Relaxed surfaces of ZnBe2O3 (Imm2)

Miller indices refer to the conventional cell with roughly a = 2.8 Å, b = 8.6 Å, c = 4.1 Å. A slab's termination, or an adsorbate's site, needn't be the most stable one. Unless it was free, the lattice is the bulk crystal's, which may come from another functional.

A (100) slab (16 Be, 24 O and 8 Zn atoms), relaxed in r2SCAN:
48
Lattice="4.0944 0 0 0 8.5668 0 0 0 23.7745" pbc="T T F"
O 3.555 4.283 6.895
Zn 3.903 0 7.006
O 3.064 1.657 7.067
O 3.064 6.91 7.067
Be 3.978 2.865 7.266
Be 3.978 5.702 7.266
Zn 2.077 4.283 8.19
O 1.339 0 8.255
Be 2.079 1.467 8.353
O 0.977 2.687 8.418
O 0.977 5.88 8.418
Be 2.079 7.1 8.353
O 3.379 4.283 9.741
Zn 0.03 0 9.75
O 2.991 1.601 9.796
Be 0.02 2.822 9.82
Be 0.02 5.745 9.82
O 2.991 6.966 9.796
O 1.342 0 11.178
Be 2.07 1.465 11.181
O 0.937 2.674 11.193
Zn 2.054 4.283 11.159
O 0.937 5.893 11.193
Be 2.07 7.102 11.181
Zn 0.006 0 12.615
O 2.984 1.609 12.581
Be 0.023 2.818 12.593
O 3.39 4.283 12.596
Be 0.023 5.748 12.593
O 2.984 6.958 12.581
O 1.332 0 14.034
Be 2.067 1.462 13.955
O 0.944 2.682 13.979
Zn 2.077 4.283 14.024
O 0.944 5.884 13.979
Be 2.067 7.105 13.955
O 3.024 1.597 15.356
Be 0.032 2.816 15.421
Be 0.032 5.751 15.421
O 3.024 6.97 15.356
O 3.386 4.283 15.52
Zn 0.029 0 15.585
Be 1.931 1.418 16.509
Be 1.931 7.148 16.509
O 1.017 2.626 16.708
O 1.017 5.94 16.708
Zn 1.856 4.283 16.769
O 1.508 0 16.879

A (132) slab (16 Be, 24 O and 8 Zn atoms), relaxed in r2SCAN with the first 22 atoms held:
48
Lattice="4.951 0 0 0.0983 6.9524 0 0 0 24.3447" pbc="T T F"
O 4.316 0.523 10.021
Be 4.172 2.201 10.021
Be 0.833 4.52 9.98
Zn 2.559 6.848 9.987
O 2.399 4.918 10.216
O 4.879 5.127 11.265
Zn 1.664 2.178 11.419
Be 4.986 6.802 11.411
O 3.519 2.805 11.452
Be 3.374 4.484 11.453
O 1.503 0.248 11.648
O 3.983 0.457 12.697
Be 4.091 2.132 12.843
Zn 0.866 4.461 12.85
O 2.722 5.088 12.884
Be 2.577 6.766 12.884
O 0.706 2.531 13.08
O 3.186 2.74 14.128
O 1.826 0.418 14.316
Be 1.681 2.097 14.316
Be 3.293 4.415 14.275
Zn 5.02 6.743 14.282
O 2.345 5.311 7.079
Zn 4.368 2.071 7.215
O 0.989 3.034 7.202
O 3.988 0.273 7.291
Be 1.083 4.551 7.42
Be 2.628 6.773 7.381
O 1.509 0.602 8.358
Be 1.642 2.274 8.516
Zn 3.38 4.52 8.526
Be 0.105 6.861 8.545
O 0.237 5.213 8.6
O 3.213 2.615 8.731
O 0.731 2.849 9.828
O 4.863 4.819 14.493
O 2.394 5.023 15.569
O 0.99 2.689 15.747
Be 2.507 6.677 15.743
Zn 4.088 2.109 15.834
Be 0.891 4.368 15.779
O 3.967 0.174 15.968
O 1.482 0.358 16.935
Be 1.759 1.882 16.906
Be 0.263 6.524 16.889
Zn 3.407 4.366 17.147
O 0.217 5.008 17.123
O 3.022 2.569 17.407
